Relaxed structures from a DFT study of an O vacancy near the interface of amorphous Al2O3 on amorphous InGaZn4O7

They can include metastable forms and reference structures, such as a clean host or a free molecule. Learned potentials proposed many of the starting structures, and made any amorphous part.

A periodic cell (Al52Ga11In11O154Zn44, charge -1, net moment 1 μB), relaxed in HSE06:
272
Lattice="11 0 0 0 11 0 0 0 25.5228" pbc="T T T"
Zn 3.573 4.4 0.039
Zn 0.534 1.339 0.139
Al 3.599 1.363 0.07
O 5.52 3.89 0.138
O 8.572 7.778 0.148
Al 10.697 4.607 0.286
Zn 2.219 7.036 0.411
Zn 10.524 7.929 0.427
Zn 5.094 8.641 0.369
Ga 6.633 0.503 0.456
O 7.008 9.738 0.546
In 7.585 5.843 0.652
O 3.207 8.896 0.765
Zn 8.573 2.31 1.353
O 3.018 5.642 1.401
O 6.021 7.221 1.414
O 10.375 1.509 1.742
O 3.921 1.937 1.713
O 6.867 1.364 2.042
O 7.792 4.024 2.004
O 10.908 4.503 2.056
O 0.926 7.644 2.071
In 7.766 8.474 2.099
In 5.761 3.224 2.267
Zn 4.484 6.516 2.398
O 8.681 6.611 2.529
Zn 1.402 5.696 2.577
Zn 2.423 9.015 2.628
Zn 10.758 10.921 2.815
O 9.577 9.362 2.942
Zn 0.08 2.807 3.044
O 1.755 10.837 3.113
Ga 3.135 1.177 3.229
O 4.869 4.856 3.31
Zn 10.527 7.682 3.504
O 3.818 7.952 3.606
O 6.996 9.598 3.638
In 8.879 4.86 3.657
O 4.483 0.09 3.86
Zn 6.422 0.672 3.863
O 5.954 2.564 4.309
O 1.985 5.437 4.441
Zn 5.323 8.953 4.449
In 3.387 3.681 4.59
Ga 8.686 9.981 4.606
O 10.189 3.403 4.652
O 10.306 0.145 4.795
O 0.969 8.4 4.833
Zn 5.707 5.679 4.869
O 9.993 6.325 4.999
Zn 2.638 7.287 5.051
Zn 1.079 10.345 5.154
O 7.583 5.071 5.322
O 7.731 0.359 5.431
O 6.307 7.364 5.553
Zn 4.284 0.475 5.746
In 0.388 4.829 5.718
O 8.927 8.613 5.817
Ga 8.093 6.876 5.931
Zn 9.414 1.481 5.991
O 4.605 4.54 6.056
O 2.425 0.222 6.237
In 6.499 3.223 6.194
O 5.074 9.729 6.219
In 10.784 7.936 6.548
O 1.733 3.551 6.71
O 3.239 7.702 6.843
Zn 6.633 10.772 6.936
O 5.398 1.451 7.033
Zn 1.504 1.631 7.083
O 8.22 2.464 7.186
Zn 5.29 8.092 7.221
O 0.55 6.16 7.427
Zn 2.786 9.573 7.449
O 0.768 9.415 7.541
O 10.691 1.421 7.645
O 8.679 6.872 7.752
Zn 4.66 5.081 7.928
O 6.247 4.033 8.2
Zn 2.308 6.786 8.244
Ga 1.947 3.831 8.54
O 5.566 6.729 8.539
O 6.762 9.645 8.49
Zn 4.241 1.185 8.576
Zn 9.715 2.857 8.572
Zn 0.036 10.78 8.666
Zn 6.998 2.357 8.809
Zn 7.292 5.619 8.831
O 2.564 2.123 8.926
Zn 10.231 5.724 8.94
O 3.835 10.304 8.938
O 3.11 5.108 9.119
In 8.329 8.494 9.126
O 8.779 4.472 9.373
O 0.383 4.002 9.452
O 9.494 10.104 9.733
O 5.679 1.41 9.945
O 2.383 7.714 9.885
O 8.562 2.04 10.105
Zn 5.702 10.242 10.109
O 10.455 7.109 10.283
O 1.169 10.955 10.281
O 7.522 7.101 10.432
Zn 5.513 7.274 10.391
In 2.846 9.608 10.694
Ga 8.559 0.366 10.837
In 2.142 1.687 10.991
Ga 8.422 3.684 11.117
Ga 1.093 7.252 11.073
Zn 3.469 5.104 11.211
O 4.758 8.842 11.252
Ga 5.402 2.47 11.405
O 6.605 3.886 11.386
Zn 0.396 4.402 11.402
Zn 10.778 9.957 11.408
O 7.152 10.427 11.415
O 3.705 3.184 11.544
Zn 8.98 6.955 11.725
O 3.473 0.312 11.837
O 9.592 4.937 11.87
O 4.936 6.14 11.952
O 1.707 5.765 12.072
O 1.193 8.801 12.056
O 9.784 0.408 12.194
O 0.723 2.652 12.169
O 9.399 8.64 12.674
Zn 6.466 5.307 12.781
O 8.468 2.641 12.914
Zn 4.729 7.85 12.979
Zn 7.746 9.586 13.036
Ga 10.186 1.96 13.122
O 5.62 1.638 13.155
Al 4.105 0.545 13.434
O 7.989 6.239 13.634
Zn 0.023 8.583 13.702
Zn 9.659 5.294 13.813
O 3.009 7.543 13.895
Al 2.01 6.078 14.033
Ga 7.11 2.428 14.121
Zn 4.298 3.264 14.057
O 6.33 8.335 14.115
Zn 1.554 2.711 14.154
O 2.726 4.441 14.249
O 3.171 1.672 14.3
O 6.18 4.072 14.345
O 0.234 6.681 14.257
O 0.178 1.27 14.448
O 10.562 3.767 14.41
O 4.221 10.001 14.355
O 7.212 10.642 14.625
O 1.239 9.645 14.85
Al 7.556 7.325 14.98
Al 2.854 8.932 14.952
Al 5.786 9.771 15.259
Al 0.368 0.016 15.572
O 7.795 1.895 15.776
O 9.016 7.843 15.858
Al 8.125 0.189 15.99
O 4.346 5.695 16.016
O 1.838 6.019 16.012
O 9.715 10.434 15.97
Al 10.769 3.796 16.124
Al 5.892 4.782 16.054
Al 0.209 6.715 16.074
O 4.585 3.251 16.161
Al 2.971 4.436 16.153
O 6.804 6.384 16.239
O 1.497 3.27 16.276
O 5.325 0.173 16.565
O 10.109 5.44 16.607
O 3.175 8.423 16.596
O 6.346 8.909 16.706
O 7.397 4.17 16.973
Al 9.725 8.973 16.968
O 0.905 0.554 17.075
Al 4.837 1.793 17.112
O 0.326 8.201 17.072
O 9.849 2.895 17.249
Al 3.492 6.496 17.399
Al 1.617 2.014 17.543
Al 7.962 2.552 17.521
Al 8.54 5.386 17.538
O 7.732 0.014 17.73
Al 6.405 7.467 17.792
Al 1.918 8.66 17.836
O 3.284 1.543 17.946
O 3.071 4.731 17.939
Al 6.076 10.256 17.982
O 6.167 2.351 18.2
O 5.006 6.577 18.435
O 7.768 6.611 18.567
O 2.407 7.2 18.623
O 9.481 9.443 18.664
O 2.22 10.044 18.837
O 1.089 2.954 18.934
O 8.784 1.91 19.082
Al 10.19 3.089 19.1
O 9.157 4.589 19.094
O 5.979 8.831 19.077
Al 8.934 0.149 19.232
Al 3.331 0.348 19.25
O 5.088 0.145 19.33
Al 2.51 4.198 19.495
Al 5.74 3.109 19.712
O 6.444 4.704 20.042
O 3.947 3.117 20.099
O 1.133 5.308 20.068
Al 8.173 5.645 20.144
Al 5.183 5.941 20.071
O 0.731 8.427 20.136
Al 10.006 8.518 20.054
O 10.67 0.267 20.247
Al 2.027 6.969 20.331
Al 1.175 10.161 20.414
O 9.335 7.012 20.451
O 7.75 10.813 20.545
O 3.565 5.585 20.63
Al 5.041 8.647 20.563
O 2.438 0.434 20.777
Al 6.104 0.353 20.876
O 10.521 3.043 20.936
O 3.314 8.337 20.966
O 5.913 2.084 21.136
O 5.856 7.163 21.178
Al 0.565 4.372 21.416
O 9.519 9.202 21.628
Al 10.743 1.438 21.653
O 5.29 9.986 21.653
Al 4.266 2.644 21.836
O 2.184 3.769 22.021
O 8.362 5.574 22.004
O 1.839 6.657 22.131
Al 9.03 7.315 22.175
Al 8.405 10.495 22.211
O 0.94 10.094 22.342
O 9.226 1.139 22.494
Al 3.282 5.342 22.5
Al 2.346 0.335 22.57
O 3.963 1.154 22.737
Al 2.985 8.073 22.74
O 4.715 4.093 22.801
O 1.066 1.63 22.911
O 10.776 4.846 22.936
O 6.824 0.338 22.952
O 7.632 7.956 22.988
O 4.217 6.831 23.143
Al 5.977 7.229 23.072
O 10.445 7.512 23.245
Al 8.951 4.609 23.316
O 7.552 3.406 23.36
Al 10.616 9.322 23.355
Al 5.05 10.573 23.374
Al 7.881 1.685 23.495
O 3.251 9.857 23.458
Al 0.831 6.377 23.646
Al 1.661 3.276 23.756
O 8.962 9.961 23.872
Al 6.042 4.236 23.989
O 2.274 5.091 24.064
O 5.748 8.878 24.074
O 6.543 5.896 24.194
O 1.957 7.877 24.215
Al 7.702 8.9 24.538
O 3.024 2.741 24.747
Al 2.123 9.589 24.983
O 5.019 0.422 25.07
O 0.387 3.175 25.052
O 9.081 4.766 25.085
O 0.301 9.549 25.053
O 7.989 1.483 25.207
O 0.345 6.182 25.397
O 2.163 0.338 25.455

A periodic cell (Al104Ga22In22O309Zn88, charge +2), relaxed in HSE06:
545
Lattice="11 11 0 -11 11 0 0 0 25.5228" pbc="T T T"
Zn 0.711 1.547 0.047
O -5.753 14.593 0.027
O -2.474 7.797 0.181
Zn 0.464 12.265 0.155
O -2.421 18.64 0.23
Al -0.481 4.694 0.345
Zn 5.092 8.556 0.349
O 5.706 14.959 0.304
Al -0.34 15.508 0.287
Zn 2.209 6.999 0.359
Zn -0.516 7.956 0.372
Zn -5.963 8.81 0.421
Ga 6.612 11.383 0.476
Ga -4.418 11.556 0.454
Zn -0.404 18.799 0.476
In -3.65 5.879 0.558
O 6.988 9.618 0.568
O -4.013 9.792 0.605
Zn 3.712 14.909 0.612
In -3.457 16.754 0.564
O 3.202 8.838 0.734
O -7.733 9.476 0.987
O -5.171 7.287 1.33
O -7.266 12.573 1.326
Zn 8.667 13.07 1.335
O 2.994 5.624 1.398
O 6.031 7.133 1.425
Zn -2.47 13.424 1.356
O 2.973 16.439 1.493
O 3.938 12.923 1.632
O -0.443 1.475 1.706
O -0.642 12.532 1.806
O -3.213 15.117 1.901
O -0.175 4.562 2.111
O 0.9 7.62 2.101
In -3.256 8.41 2.086
In 7.759 8.379 2.138
O 6.848 12.209 2.08
O -4.326 12.486 2.076
O -0.183 15.415 2.079
Ga -7.643 11.051 2.234
In -5.833 13.997 2.209
O 0.726 18.495 2.155
O -2.965 3.624 2.276
Zn 4.49 6.451 2.391
In 5.971 14.146 2.409
Zn 4.456 17.445 2.376
Zn 1.371 5.705 2.54
O -2.826 6.395 2.454
Zn 2.403 8.932 2.565
Zn 1.274 16.667 2.554
Zn 2.2 19.615 2.65
Zn -0.148 21.818 2.682
Zn -0.278 10.898 2.787
O -1.422 9.304 2.942
O -2.229 17.699 2.895
O -1.478 20.446 2.852
Zn -0.198 2.804 3.019
O -9.254 10.522 3
O 1.698 10.701 3.033
Ga 3.072 11.991 3.029
Zn 0.32 13.756 3.13
O -6.141 15.796 3.305
O 4.925 15.81 3.329
O -6.366 10.669 3.474
O -7.278 7.774 3.62
Zn -0.333 7.803 3.624
O 3.805 7.902 3.583
Zn -4.52 11.326 3.609
In -2.097 15.734 3.631
Zn -0.64 18.712 3.63
In -2.116 4.892 3.671
O -3.952 9.416 3.7
O 6.969 9.529 3.658
O 4.416 11.03 3.819
O 2.201 13.467 3.765
Zn 6.381 11.585 3.879
O -6.913 13.297 4.01
Zn 5.215 9.032 4.316
O 1.97 5.481 4.425
Zn -5.786 8.876 4.409
O 5.722 13.465 4.401
Ga 8.729 10.066 4.501
O 1.857 16.433 4.456
Ga -2.295 9.994 4.611
O -0.741 3.413 4.718
O 10.351 11.239 4.678
O -0.741 14.298 4.707
In 3.363 14.912 4.675
O -0.707 11.136 4.794
O -3.691 15.121 4.792
Zn -5.015 16.527 4.768
In 3.403 3.989 4.851
Zn -5.234 5.716 4.871
O -1.016 6.343 4.874
O 0.865 19.288 4.891
O 0.985 8.408 4.966
Zn 2.667 7.363 5.092
Zn 2.56 18.24 5.129
Zn -9.988 10.294 5.202
Zn 1.052 10.365 5.238
O -3.359 11.451 5.217
Zn -6.821 11.688 5.209
O -1.314 16.997 5.329
O -3.39 5.079 5.367
O 7.756 11.389 5.371
O -4.677 7.398 5.581
O -1.832 19.677 5.622
In 0.374 4.9 5.712
O 6.562 7.082 5.696
Zn 4.33 11.436 5.738
O -2.033 8.636 5.807
In 0.335 15.785 5.824
Ga -2.899 6.918 5.945
Zn -1.509 12.626 5.901
O -8.541 11.323 6.003
Zn 9.476 12.51 5.959
O 5.186 9.668 6.13
O -6.084 9.825 6.096
O 4.658 15.602 6.08
Ga -2.682 18.085 6.051
O 2.48 11.224 6.217
In 6.494 14.195 6.215
O -6.19 15.629 6.152
In -4.472 14.16 6.388
O 1.873 3.625 6.572
In -0.25 7.988 6.694
O 1.864 14.603 6.681
O -7.696 7.727 6.829
Zn -4.494 10.841 6.758
O -5.689 12.495 6.771
In -0.137 19.01 6.783
O 3.32 7.724 6.86
Zn 6.699 10.767 6.909
Zn 1.587 1.653 6.994
O 5.431 12.407 7.035
Zn 1.621 12.67 7.076
Zn 5.431 8.082 7.209
Zn -5.627 8.203 7.226
Zn -7.966 9.72 7.217
O 8.237 13.439 7.162
O -2.75 13.313 7.275
O 0.579 6.177 7.391
O 0.909 20.63 7.381
O 0.793 9.511 7.521
Zn 2.814 9.578 7.481
O 0.662 17.172 7.46
O -0.227 1.515 7.571
O -0.211 12.514 7.58
O -2.208 6.96 7.729
O -1.988 18.225 7.824
Zn 4.76 5.133 8.014
Zn 4.726 16.129 7.966
Zn 2.37 6.801 8.242
O 6.28 15.032 8.194
O -4.28 9.637 8.298
O -4.704 15.003 8.338
Zn 2.432 17.833 8.263
O 6.785 9.601 8.431
Zn -6.684 12.236 8.445
Zn -1.252 2.879 8.547
Ga 2.011 3.847 8.474
O -5.358 6.77 8.521
Ga 2.021 14.872 8.544
O 5.674 6.755 8.588
Zn -10.855 10.879 8.634
Zn 4.287 12.201 8.598
Zn -1.188 13.873 8.604
Zn 0.069 10.885 8.658
O -8.387 13.14 8.812
Zn 7.043 13.372 8.828
Zn -3.673 5.64 8.857
O 3.874 10.318 8.932
O -7.094 10.367 8.867
O 2.618 13.153 8.913
Zn -3.86 13.363 8.941
Zn -0.734 5.738 8.971
Zn -0.704 16.79 8.994
O 3.14 5.136 9.079
In -2.711 8.588 9.126
O 3.176 16.145 9.135
Zn -3.715 16.594 9.074
O -2.189 4.486 9.336
In 8.351 8.611 9.337
O 0.435 4.023 9.368
O 0.446 15.027 9.441
O -2.149 15.509 9.351
O -1.476 10.161 9.669
O 9.621 10.197 9.689
O 2.405 7.76 9.857
O -5.281 12.422 9.887
O 2.386 18.774 9.875
Zn -5.291 10.279 10.033
O 5.738 12.399 9.959
Zn 5.723 10.252 10.075
O 8.607 13.065 10.088
O -2.308 13.076 10.161
O -0.493 7.139 10.263
O -9.765 11.018 10.254
O 1.192 10.999 10.269
O -0.495 18.146 10.348
O -3.43 7.128 10.389
Zn -5.448 7.292 10.39
Zn 5.539 7.323 10.431
O -3.436 18.081 10.488
In -8.104 9.658 10.626
In 2.87 9.64 10.705
Ga 8.639 11.394 10.822
Ga -2.379 11.378 10.851
In -8.789 12.734 10.949
In 2.168 12.721 11
Ga -2.554 3.697 11.118
Ga 1.136 7.278 11.068
Ga 1.148 18.307 11.116
Zn 3.493 5.125 11.241
O -6.206 8.872 11.206
O 7.321 10.235 11.238
Ga -2.509 14.696 11.179
Zn 3.506 16.128 11.248
O 4.787 8.883 11.267
O -3.78 10.353 11.287
O 6.625 14.915 11.343
Zn 0.434 4.405 11.362
Zn -0.186 9.982 11.404
Ga -5.563 13.486 11.37
Ga 5.43 13.487 11.404
O -7.258 14.206 11.426
O -4.341 14.908 11.351
Zn 0.458 15.436 11.417
Zn -0.128 21.05 11.44
O 3.734 14.204 11.522
Zn -1.979 6.98 11.703
O -1.369 4.952 11.825
O -7.448 11.347 11.769
O 3.508 11.342 11.815
Zn -1.961 17.959 11.795
O -6.027 6.179 11.943
O -1.35 15.953 11.887
O 1.734 5.773 12.036
O 4.97 6.153 11.95
O 1.232 8.83 12.043
O 0.759 2.664 12.128
O 1.755 16.801 12.082
O 1.259 19.87 12.066
O -1.185 11.417 12.218
O 9.808 11.45 12.21
O 0.745 13.677 12.168
O -1.576 8.674 12.624
O -1.555 19.667 12.678
Zn -4.517 5.317 12.777
Zn -4.509 16.311 12.798
O -2.529 2.659 12.887
O -2.512 13.647 12.921
Zn -6.268 7.895 12.964
Zn 4.74 7.855 12.999
Zn -3.253 9.589 13.007
Zn 7.776 9.583 13.026
Ga -0.788 2.02 13.14
O -5.332 12.641 13.097
O 5.668 12.616 13.117
Ga -0.782 12.986 13.147
Al -6.847 11.545 13.384
Al 4.138 11.55 13.419
O -2.988 6.251 13.596
O -2.978 17.24 13.642
Zn 0.027 8.604 13.691
Zn 0.058 19.597 13.709
Zn -1.317 5.306 13.78
O 3.008 7.542 13.873
Zn -1.301 16.307 13.851
O 3.039 18.564 13.917
Al 2.01 6.078 14.031
Zn 1.592 2.694 14.139
O -4.642 8.345 14.09
O 6.351 8.325 14.1
Ga -3.876 13.426 14.126
Ga 7.122 13.434 14.111
Zn -6.671 14.264 14.108
Zn 4.309 14.286 14.073
Al 2.042 17.104 14.071
O 2.737 4.436 14.22
O 0.225 6.688 14.204
O -7.783 12.676 14.238
Zn 1.582 13.714 14.184
O -6.757 10.006 14.321
O 4.229 9.994 14.327
O 3.213 12.69 14.276
O -4.814 15.07 14.346
O 6.175 15.075 14.326
O 2.734 15.459 14.266
O 0.259 17.688 14.277
O 0.216 1.27 14.429
O -0.45 3.745 14.364
O 0.229 12.263 14.438
O -0.44 14.744 14.417
O 7.217 10.628 14.597
O -3.78 10.656 14.598
O 1.253 20.654 14.85
Al 2.855 8.931 14.935
O 1.24 9.646 14.851
Al -3.424 7.325 14.958
Al -8.13 8.959 14.972
Al -3.432 18.324 14.994
Al -5.202 9.78 15.244
Al 5.788 9.761 15.244
Al -10.631 11.016 15.564
Al 0.372 11.019 15.58
O -1.953 7.844 15.819
O -3.22 12.897 15.785
O 7.783 12.879 15.759
O -1.982 18.847 15.881
O 4.337 5.694 16.001
O 1.797 6.004 15.963
Al 0.166 6.72 16.031
O -1.288 10.443 15.966
O 9.717 10.437 15.963
Al -2.88 11.192 15.985
Al 8.121 11.173 15.976
O 4.358 16.717 16.034
O 1.866 17.054 16.041
Al -0.243 3.785 16.087
Al 2.947 4.447 16.136
Al -0.233 14.788 16.134
Al -5.115 15.776 16.071
Al 5.887 15.783 16.052
Al 0.223 17.731 16.104
O -4.145 6.37 16.232
O -6.42 14.244 16.178
O 4.587 14.261 16.168
Al 2.986 15.45 16.175
O -4.191 17.369 16.239
O 1.49 3.255 16.252
O 1.504 14.285 16.284
O -0.93 5.427 16.542
O 5.329 11.167 16.542
O 3.178 8.409 16.574
O -7.828 8.478 16.631
O -5.681 11.179 16.551
O -0.884 16.439 16.605
O -4.664 8.903 16.689
O 6.321 8.884 16.692
O -3.631 4.149 16.954
Al -1.276 8.974 16.956
O -3.622 15.156 16.991
Al -1.27 19.984 16.984
O 0.319 8.193 17.052
O -10.082 11.526 17.072
O 0.893 11.572 17.083
Al -6.184 12.783 17.141
Al 4.84 12.786 17.104
O 0.335 19.224 17.093
O -1.164 2.875 17.206
O -1.162 13.886 17.25
Al 3.506 6.504 17.392
Al 3.467 17.527 17.411
Al 1.605 2 17.531
Al -2.511 5.404 17.48
Al -3.072 13.54 17.545
Al 7.951 13.544 17.503
Al -2.459 16.364 17.543
Al 1.618 13.026 17.551
O -3.288 11.009 17.722
O 7.727 10.971 17.715
Al 6.409 7.449 17.794
Al -4.605 7.476 17.797
Al 1.91 8.651 17.801
O 3.043 4.748 17.91
O 3.285 12.54 17.935
Al 1.915 19.718 17.879
Al 6.066 10.229 17.961
Al -4.951 10.253 17.966
O -7.738 12.536 17.978
O 3.072 15.754 17.954
O 6.167 13.328 18.203
O -4.869 13.339 18.254
O -6.01 6.596 18.446
O 5.006 6.558 18.435
O -3.248 6.613 18.562
O 2.406 7.204 18.601
O -3.245 17.578 18.579
O -1.544 9.426 18.655
O 2.388 18.234 18.651
O -1.515 20.429 18.689
O 2.201 10.033 18.81
O 1.054 2.959 18.909
O -8.813 10.081 18.941
O 1.088 13.969 18.942
Al -0.841 3.088 19.046
O -1.874 4.582 19.032
O 8.784 12.88 19.049
O -5.017 8.838 19.074
O 5.986 8.81 19.075
O -2.231 12.891 19.079
Al -0.823 14.06 19.091
O -1.849 15.564 19.1
Al -2.088 11.133 19.219
Al 8.916 11.122 19.228
Al 3.318 11.329 19.222
O -5.949 11.124 19.323
O 5.073 11.115 19.304
Al -7.707 11.389 19.343
Al 2.453 4.211 19.443
Al 2.52 15.211 19.503
Al 5.735 14.092 19.713
Al -5.355 14.077 19.769
O -4.567 4.692 20.043
O 1.094 5.327 20.024
Al -1.018 8.497 20.042
Al -2.836 5.62 20.116
Al -5.826 5.935 20.069
Al 5.163 5.92 20.073
O 0.707 8.415 20.117
O -7.164 14.117 20.083
O 3.945 14.108 20.099
O -4.604 15.658 20.072
O 1.144 16.308 20.117
Al -2.843 16.613 20.14
Al -1.004 19.501 20.087
O -0.348 11.235 20.248
O 0.719 19.436 20.227
Al 2.004 6.98 20.3
O 10.66 11.248 20.306
Al 1.161 10.144 20.379
Al 2.007 17.997 20.369
O -1.678 6.985 20.453
Al -5.978 8.639 20.545
Al -9.819 10.169 20.534
O -3.27 10.835 20.547
O -1.668 17.976 20.467
O 3.527 5.597 20.612
Al 5.032 8.621 20.551
O 7.741 10.797 20.552
O 3.562 16.568 20.655
Al -4.932 11.344 20.839
Al 6.087 11.323 20.833
O 2.432 11.414 20.759
O -0.565 3.073 20.885
O 3.297 8.338 20.949
O -8.524 11.443 20.948
O -0.494 13.978 20.927
O -7.681 8.308 20.991
O 5.895 13.046 21.135
O 5.835 7.139 21.195
O -5.146 7.163 21.171
O -5.31 13.018 21.201
Al 0.506 4.38 21.343
Al 0.568 15.282 21.387
Al -0.364 1.482 21.629
O -1.51 9.181 21.623
O -5.713 9.984 21.646
O 5.281 9.966 21.636
Al -0.259 12.39 21.664
O -1.545 20.145 21.667
Al 4.249 13.605 21.829
Al -7.003 13.667 21.845
O 2.125 3.781 22.003
O -2.63 5.53 22.004
O 2.189 14.714 22.027
O -2.688 16.519 21.993
O 1.787 6.676 22.101
Al -2.002 7.286 22.169
Al -2.61 10.484 22.201
Al 8.381 10.471 22.231
O 1.815 17.709 22.198
Al -1.992 18.269 22.184
O 0.927 10.069 22.328
Al 3.216 5.361 22.463
Al 2.342 11.299 22.541
O -1.771 12.12 22.529
O 9.16 12.117 22.506
Al 3.288 16.302 22.496
O 0.906 21.071 22.463
Al 2.947 8.073 22.712
Al -7.989 8.051 22.785
Al -8.811 11.375 22.805
O 3.941 12.129 22.769
O 4.695 15.029 22.835
O -6.411 15.087 22.793
O 0.881 1.731 22.893
O -0.211 4.775 22.943
O 1.075 12.591 22.93
O -0.274 15.78 22.877
Al -5.033 7.188 23.045
O -3.38 7.919 23.014
O -4.159 11.274 22.984
O 6.799 11.282 22.988
O 4.16 6.82 23.142
Al 5.932 7.161 23.086
O 7.628 7.786 23.101
O -7.276 12.377 23.064
O 4.22 17.767 23.137
Al -2.092 4.578 23.344
O -0.598 7.497 23.255
Al -0.409 9.312 23.326
Al -2.101 15.513 23.261
O -0.575 18.468 23.277
O -7.668 9.792 23.431
Al -5.878 10.398 23.387
Al 5.061 10.511 23.358
O -3.528 14.329 23.358
O 7.521 14.362 23.423
Al -0.412 20.279 23.438
O 3.235 9.834 23.454
Al -3.125 12.625 23.539
Al 7.836 12.638 23.524
Al 0.794 6.4 23.634
Al 0.696 17.231 23.559
Al 1.339 3.421 23.706
Al 1.708 14.22 23.777
O -2.05 9.944 23.874
O 8.93 9.894 23.914
O 2.182 5.156 24.033
Al -5.077 15.114 23.958
Al 6.001 15.185 24.02
O 2.207 16.048 24.008
O -4.522 5.85 24.143
O -5.234 8.813 24.123
O 5.732 8.815 24.062
O 1.905 7.88 24.197
O -4.601 16.771 24.251
O 2.209 18.859 24.437
Al -3.32 8.907 24.548
Al 7.713 8.792 24.584
O 3.106 13.736 24.769
O 2.532 2.824 24.911
O -8.918 11.355 24.894
O 0.047 3.262 25.026
Al -8.86 9.553 25.01
O 0.276 9.565 25.047
Al 2.103 9.567 24.964
O -5.935 11.377 24.955
Al -7.408 12.439 25.005
O -1.924 15.67 25.021
O -2.06 4.892 25.104
O 5.016 11.322 25.074
O 0.436 14.111 25.079
O 0.322 20.409 25.123
O 7.949 12.385 25.234
O -3.002 12.479 25.27
O 0.292 6.204 25.416
O 0.35 17.059 25.362
Zn 3.413 4.423 25.461
O 2.138 11.303 25.492
Al 3.6 12.263 25.514
Zn 2.437 17.343 25.479
